Relaxed surfaces of ThAl3 (P63/mmc)

Miller indices refer to the conventional cell with roughly a = 6.5 Å, c = 4.6 Å. A slab's termination, or an adsorbate's site, needn't be the most stable one. Unless it was free, the lattice is the bulk crystal's, which may come from another functional.

A (10-10) slab with Al8 beyond the crystal's formula (14 Al and 2 Th atoms), relaxed in r2SCAN:
16
Lattice="4.5852 0 0 0 6.5392 0 0 0 25.0585" pbc="T T F"
Al 3.439 3.27 8.142
Al 3.439 0 8.704
Al 1.146 1.822 8.758
Al 1.146 4.717 8.758
Al 3.439 1.948 10.591
Al 3.439 4.591 10.591
Al 1.146 3.27 11.253
Th 1.146 0 11.539
Th 3.439 3.27 13.52
Al 3.439 0 13.805
Al 1.146 1.321 14.468
Al 1.146 5.218 14.468
Al 3.439 1.448 16.3
Al 3.439 5.092 16.3
Al 1.146 3.27 16.355
Al 1.146 0 16.917

A (10-10) slab with Al8 beyond the crystal's formula (26 Al and 6 Th atoms), relaxed in r2SCAN:
32
Lattice="4.5852 0 0 0 13.0784 0 0 0 25.0585" pbc="T T F"
Al 3.439 3.325 8.058
Th 3.439 12.999 8.08
Al 3.439 9.633 8.162
Al 1.146 1.985 8.71
Al 3.439 6.605 8.699
Al 1.146 4.825 8.762
Al 1.146 10.98 8.817
Al 1.146 8.216 8.926
Al 3.439 1.898 10.437
Al 3.439 4.585 10.493
Al 3.439 11.099 10.531
Al 3.439 8.445 10.68
Al 1.146 3.27 11.175
Al 1.146 9.763 11.365
Th 1.146 13.057 11.478
Th 1.146 6.49 11.645
Th 3.439 3.319 13.413
Th 3.439 9.83 13.58
Al 3.439 0.046 13.694
Al 3.439 6.539 13.884
Al 1.146 1.363 14.379
Al 1.146 11.788 14.527
Al 1.146 5.224 14.565
Al 1.146 7.911 14.621
Al 3.439 1.593 16.132
Al 3.439 11.907 16.241
Al 3.439 4.984 16.296
Al 3.439 7.823 16.349
Al 1.146 3.204 16.359
Al 1.146 0.176 16.896
Al 1.146 6.484 17.001
Th 1.146 9.888 16.978

A (10-10) slab (12 Al and 4 Th atoms), relaxed in r2SCAN:
16
Lattice="4.5852 0 0 0 6.5392 0 0 0 25.0585" pbc="T T F"
Al 3.439 3.27 8.048
Th 3.439 0 8.094
Al 1.146 1.92 8.875
Al 1.146 4.619 8.875
Al 3.439 1.914 10.498
Al 3.439 4.625 10.498
Al 1.146 3.27 11.295
Th 1.146 0 11.575
Th 3.439 3.27 13.483
Al 3.439 0 13.763
Al 1.146 1.355 14.561
Al 1.146 5.184 14.561
Al 3.439 1.35 16.184
Al 3.439 5.189 16.184
Al 1.146 0 17.01
Th 1.146 3.27 16.964

A (10-10) slab with Al8 beyond the crystal's formula (26 Al and 6 Th atoms), relaxed in r2SCAN:
32
Lattice="7.9865 0 0 2.7218 7.5084 0 0 0 25.0585" pbc="T T F"
Th 7.328 0.939 8.031
Al 1.95 2.768 8.118
Al 7.442 6.617 8.118
Al 4.696 4.693 8.719
Al 2.216 0.069 8.822
Al 4.455 1.808 8.822
Al 7.507 3.933 8.855
Al 9.872 5.453 8.855
Al 0.845 1.994 10.523
Al 3.053 3.542 10.534
Al 6.339 5.843 10.534
Al 8.547 7.392 10.523
Al 3.335 0.939 11.236
Al 8.689 4.693 11.301
Th 5.985 2.861 11.581
Th 3.407 6.524 11.581
Th 2.046 2.77 13.478
Th 7.346 6.616 13.478
Al 7.328 0.939 13.758
Al 4.696 4.693 13.822
Al 4.978 2.089 14.525
Al 7.186 3.638 14.535
Al 2.206 5.748 14.535
Al 4.414 7.297 14.525
Al 6.146 0.179 16.204
Al 8.511 1.698 16.204
Al 3.576 3.824 16.236
Al 5.816 5.562 16.236
Al 3.335 0.939 16.339
Al 6.081 2.863 16.941
Al 3.311 6.522 16.941
Th 8.689 4.693 17.028
